Relaxed structures: Zn0.25Cd0.75Se/Zn0.3125Cd0.1875Mg0.5Se on Zn0.25Cd0.75Se(001)

Each layer is strained to the substrate's lattice, and an alloy is one quasirandom cell.

Bulk Zn0.3125Cd0.1875Mg0.5Se, strained in its (001) plane (3 Cd, 8 Mg, 16 Se and 5 Zn atoms), relaxed in r2SCAN+rVV10:
32
Lattice="8.4825 0 0 0 8.4825 0 0 0 11.413" pbc="T T T"
Mg 4.19 4.242 0.711
Mg 0.027 4.252 0.724
Zn 0.044 8.481 0.708
Mg 4.216 8.479 0.677
Se 6.433 0.047 2.03
Se 2.067 0.008 2.123
Se 6.351 4.183 2.111
Se 2.114 4.238 2.213
Mg 2.093 2.093 3.623
Mg 6.39 2.088 3.621
Mg 2.1 6.395 3.592
Cd 6.39 6.386 3.586
Se 4.23 2.05 5.047
Se 0.014 2.121 5.123
Se 0.053 6.362 5.126
Se 4.192 6.425 5.059
Mg 4.196 4.244 6.427
Zn 0.032 4.253 6.441
Zn 0.032 8.473 6.429
Zn 4.209 8.472 6.416
Se 6.423 4.246 7.719
Se 6.361 8.478 7.658
Se 2.121 8.419 7.794
Se 2.045 4.305 7.871
Mg 2.092 2.094 9.217
Cd 6.398 2.097 9.246
Zn 2.093 6.391 9.225
Cd 6.392 6.387 9.26
Se 4.124 6.355 10.649
Se 4.181 2.127 10.684
Se 0.118 6.434 10.728
Se 0.066 2.06 10.771

A superlattice of the two layers (21 Cd, 14 Mg, 48 Se and 13 Zn atoms), relaxed in r2SCAN:
96
Lattice="8.4825 0 0 0 8.4825 0 0 0 35.0968" pbc="T T T"
Zn 0.059 0.01 0.842
Cd 4.185 0.012 0.83
Cd 0.058 4.224 0.802
Cd 4.172 4.222 0.783
Se 6.471 8.469 2.171
Se 6.349 4.252 2.252
Se 2.017 0.003 2.375
Se 2.122 4.238 2.456
Zn 2.097 2.104 3.74
Cd 6.368 2.096 3.743
Zn 2.099 6.378 3.748
Cd 6.37 6.385 3.787
Se 4.12 2.11 5.142
Se 0.108 2.123 5.17
Se 0.126 6.359 5.213
Se 4.106 6.367 5.185
Cd 0.064 0.02 6.755
Cd 4.174 0.018 6.75
Cd 0.056 4.22 6.767
Cd 4.166 4.217 6.756
Se 6.36 0.002 8.231
Se 6.359 4.241 8.261
Se 2.12 0.113 8.401
Se 2.105 4.118 8.43
Zn 2.103 2.097 9.85
Cd 6.39 2.106 9.838
Cd 2.103 6.37 9.824
Cd 6.395 6.378 9.827
Se 4.126 2.126 11.24
Se 0.124 2.01 11.329
Se 4.24 6.352 11.345
Se 0.018 6.473 11.433
Zn 0.074 0.026 12.825
Cd 4.169 0.029 12.848
Cd 0.066 4.213 12.82
Cd 4.148 4.208 12.87
Se 6.48 0.031 14.15
Se 6.366 4.227 14.289
Se 2.004 0.005 14.392
Se 2.085 4.243 14.529
Zn 2.076 2.084 15.788
Cd 6.395 2.08 15.801
Zn 2.076 6.405 15.794
Cd 6.394 6.417 15.752
Se 4.121 2.101 17.168
Se 4.137 6.382 17.167
Se 0.114 2.06 17.272
Se 0.096 6.433 17.271
Zn 0.05 0.008 18.645
Mg 4.201 0.004 18.616
Mg 0.04 4.242 18.645
Mg 4.192 4.238 18.595
Se 6.428 0.064 19.949
Se 6.347 4.169 20.006
Se 2.065 0.007 20.064
Se 2.13 4.238 20.122
Mg 2.101 2.102 21.541
Mg 6.389 2.097 21.542
Mg 2.097 6.384 21.512
Cd 6.385 6.38 21.488
Se 0.017 2.123 23.036
Se 4.232 2.059 22.967
Se 0.047 6.357 23.037
Se 4.19 6.422 22.972
Mg 4.204 4.249 24.349
Zn 0.03 8.471 24.346
Zn 4.205 8.473 24.331
Zn 0.035 4.251 24.366
Se 6.422 4.245 25.641
Se 6.356 8.479 25.579
Se 2.12 8.423 25.719
Se 2.055 4.304 25.791
Mg 2.099 2.099 27.144
Cd 6.387 2.097 27.173
Zn 2.098 6.39 27.154
Cd 6.384 6.386 27.182
Se 4.178 2.136 28.625
Se 0.115 6.432 28.642
Se 4.125 6.351 28.585
Se 0.066 2.062 28.684
Mg 0.031 4.253 30.041
Zn 0.045 8.48 30.034
Mg 4.219 8.478 30.016
Mg 4.207 4.25 30.073
Se 2.074 0.002 31.441
Se 6.433 0.042 31.356
Se 2.098 4.242 31.54
Se 6.382 4.196 31.457
Mg 2.088 2.087 32.93
Mg 6.416 2.082 32.934
Mg 2.083 6.398 32.92
Cd 6.418 6.399 32.947
Se 4.242 2.101 34.299
Se 0.023 1.992 34.448
Se 4.18 6.375 34.354
Se 0.081 6.483 34.5
